Relaxed structures from a DFT study of the etch step (*Si)SiCl3 + *Si-Cl → *Si-*Si + SiCl4(g), where the two that stay were already bonded before the step (SiCl4 leaving, with a neighbour's Cl; once the site has reacted with 2 HCl) on Si(111), with one Cl on each top Si atom

They can include metastable forms and reference structures, such as a clean host or a free molecule. Learned potentials proposed many of the starting structures, and made any amorphous part.

A slab (Cl7H11Si53), relaxed in r2SCAN+rVV10 with the first 27 atoms held:
71
Lattice="11.531 0 0 -5.7655 9.9861 0 0 0 27.5" pbc="T T F"
H 1.921 1.11 6
H 5.765 1.11 6
H 9.609 1.11 6
H 0 4.439 6
H 3.843 4.439 6
H 7.687 4.439 6
H -1.922 7.767 6
H 1.921 7.767 6
H 5.765 7.767 6
Si 1.922 1.11 7.495
Si 5.765 1.11 7.495
Si 9.609 1.11 7.495
Si 0 4.438 7.495
Si 3.844 4.438 7.495
Si 7.687 4.438 7.495
Si -1.922 7.767 7.495
Si 1.922 7.767 7.495
Si 5.766 7.767 7.495
Si 0 0 8.28
Si 3.844 0 8.28
Si 7.687 0 8.28
Si -1.922 3.329 8.28
Si 1.922 3.329 8.28
Si 5.766 3.329 8.28
Si -3.844 6.657 8.28
Si 0 6.657 8.28
Si 3.844 6.657 8.28
Si 7.687 0.003 10.63
Si -1.922 3.331 10.632
Si 1.92 3.315 10.625
Si 5.763 3.333 10.631
Si 0.012 6.649 10.634
Si -3.834 6.655 10.629
Si 3.854 6.66 10.625
Si -1.916 9.98 10.627
Si 5.765 9.977 10.625
Si -0.004 2.207 11.403
Si 3.843 2.212 11.408
Si 7.685 2.224 11.416
Si -1.911 5.547 11.432
Si 1.948 5.531 11.403
Si 5.772 5.554 11.418
Si -3.839 8.874 11.414
Si 0.007 8.871 11.421
Si 3.842 8.877 11.417
Si 1.815 5.602 13.724
Si -0.012 2.216 13.754
Si 3.797 2.158 13.753
Si 7.667 2.243 13.772
Si -1.921 5.555 13.8
Si 5.81 5.63 13.768
Si -3.831 8.879 13.772
Si 0.006 8.9 13.779
Si 3.842 8.892 13.776
H 3.66 3.533 14.296
H 4.563 5.059 14.335
Si 1.892 1.089 14.532
Si 5.749 1.133 14.545
Si 9.591 1.13 14.532
Si 0.003 4.429 14.473
Si 1.922 7.774 14.541
Si 5.783 7.816 14.543
Si 7.68 4.457 14.555
Si -1.906 7.776 14.552
Cl 5.745 1.144 16.609
Cl 9.618 1.149 16.597
Cl 1.907 1.169 16.596
Cl 7.68 4.443 16.619
Cl 1.912 7.706 16.604
Cl -1.909 7.765 16.616
Cl 5.763 7.775 16.608

A slab (Cl7H11Si53), relaxed in r2SCAN+rVV10 with the first 27 atoms held:
71
Lattice="11.531 0 0 -5.7655 9.9861 0 0 0 27.5" pbc="T T F"
H 1.922 1.11 6
H 5.765 1.11 6
H 9.609 1.11 6
H 0 4.438 6
H 3.843 4.438 6
H 7.687 4.438 6
H -1.922 7.767 6
H 1.922 7.767 6
H 5.765 7.767 6
Si 1.922 1.11 7.495
Si 5.766 1.11 7.495
Si 9.609 1.11 7.495
Si 0 4.438 7.495
Si 3.844 4.438 7.495
Si 7.687 4.438 7.495
Si -1.922 7.767 7.495
Si 1.922 7.767 7.495
Si 5.766 7.767 7.495
Si 0 0 8.28
Si 3.844 0 8.28
Si 7.687 0 8.28
Si -1.922 3.329 8.28
Si 1.922 3.329 8.28
Si 5.766 3.329 8.28
Si -3.844 6.658 8.28
Si 0 6.658 8.28
Si 3.844 6.658 8.28
Si -0.001 0.005 10.631
Si 1.93 3.319 10.641
Si 5.767 3.331 10.631
Si 9.602 3.325 10.629
Si -3.844 6.665 10.624
Si -0.006 6.652 10.626
Si 3.856 6.686 10.619
Si -1.906 9.975 10.633
Si 1.917 9.975 10.63
Si 0 2.229 11.416
Si 3.856 2.206 11.425
Si 7.681 2.209 11.415
Si -1.935 5.542 11.419
Si 1.959 5.552 11.403
Si 5.764 5.556 11.401
Si -3.841 8.885 11.417
Si 0.01 8.852 11.447
Si 3.846 8.894 11.433
Si 5.738 5.649 13.746
Si 1.568 6.018 13.654
Si 3.879 2.059 13.774
Si 7.659 2.182 13.771
Si 0.021 2.268 13.77
Si -2.043 5.515 13.776
Si 0.097 8.671 13.806
Si -3.838 8.89 13.773
Si 3.782 8.883 13.782
H 4.428 5.137 14.233
H 3.914 3.406 14.397
Si 5.811 0.942 14.536
Si 1.913 1.102 14.548
Si 9.624 1.134 14.525
Si 7.559 4.398 14.547
Si -0.041 4.518 14.509
Si -1.936 7.732 14.544
Si 5.756 7.84 14.523
Si 2.028 7.808 14.997
Cl 5.805 0.999 16.598
Cl 1.932 1.134 16.611
Cl 9.618 1.119 16.592
Cl 7.584 4.409 16.61
Cl 0.068 4.54 16.569
Cl -1.944 7.739 16.608
Cl 5.721 7.763 16.591

A slab (Cl7H11Si53), relaxed in r2SCAN+rVV10 with the first 27 atoms held:
71
Lattice="11.531 0 0 -5.7655 9.9861 0 0 0 27.5" pbc="T T F"
H 1.921 1.11 6
H 5.765 1.11 6
H 9.609 1.11 6
H 0 4.439 6
H 3.843 4.439 6
H 7.687 4.439 6
H -1.922 7.767 6
H 1.921 7.767 6
H 5.765 7.767 6
Si 1.922 1.11 7.495
Si 5.765 1.11 7.495
Si 9.609 1.11 7.495
Si 0 4.438 7.495
Si 3.844 4.438 7.495
Si 7.687 4.438 7.495
Si -1.922 7.767 7.495
Si 1.922 7.767 7.495
Si 5.766 7.767 7.495
Si 0 0 8.28
Si 3.844 0 8.28
Si 7.687 0 8.28
Si -1.922 3.329 8.28
Si 1.922 3.329 8.28
Si 5.766 3.329 8.28
Si -3.844 6.657 8.28
Si 0 6.657 8.28
Si 3.844 6.657 8.28
Si 0.026 0.023 10.616
Si 3.849 0.004 10.637
Si -1.922 3.327 10.63
Si 1.931 3.343 10.634
Si 5.761 3.328 10.63
Si 0.027 6.638 10.637
Si -3.833 6.658 10.622
Si 3.855 6.662 10.623
Si 1.921 9.984 10.629
Si 0.008 2.231 11.42
Si 3.841 2.223 11.436
Si 7.682 2.217 11.412
Si -1.915 5.547 11.414
Si 5.778 5.552 11.399
Si -3.839 8.874 11.415
Si 0.006 8.858 11.429
Si 3.872 8.892 11.359
Si 1.959 5.556 11.464
Si 5.792 5.589 13.74
Si 3.821 8.865 13.704
Si 3.805 2.113 13.792
Si -0.039 2.21 13.778
Si 7.644 2.207 13.766
Si 2.023 5.382 13.819
Si -1.958 5.513 13.77
Si -3.878 8.868 13.774
Si -0.059 8.861 13.823
Si 1.873 7.623 13.995
H 4.492 5.056 14.236
H 3.751 3.454 14.42
Si 1.868 1.074 14.55
Si 9.559 1.088 14.518
Si -0.016 4.45 14.51
Si 7.649 4.422 14.544
Si 5.737 7.77 14.512
Si 5.748 1.082 14.57
Si -1.977 7.724 14.552
Cl 9.559 1.037 16.582
Cl 1.888 1.098 16.615
Cl 5.761 1.103 16.634
Cl 7.636 4.423 16.607
Cl 0.016 4.484 16.581
Cl -1.958 7.749 16.616
Cl 5.652 7.729 16.576
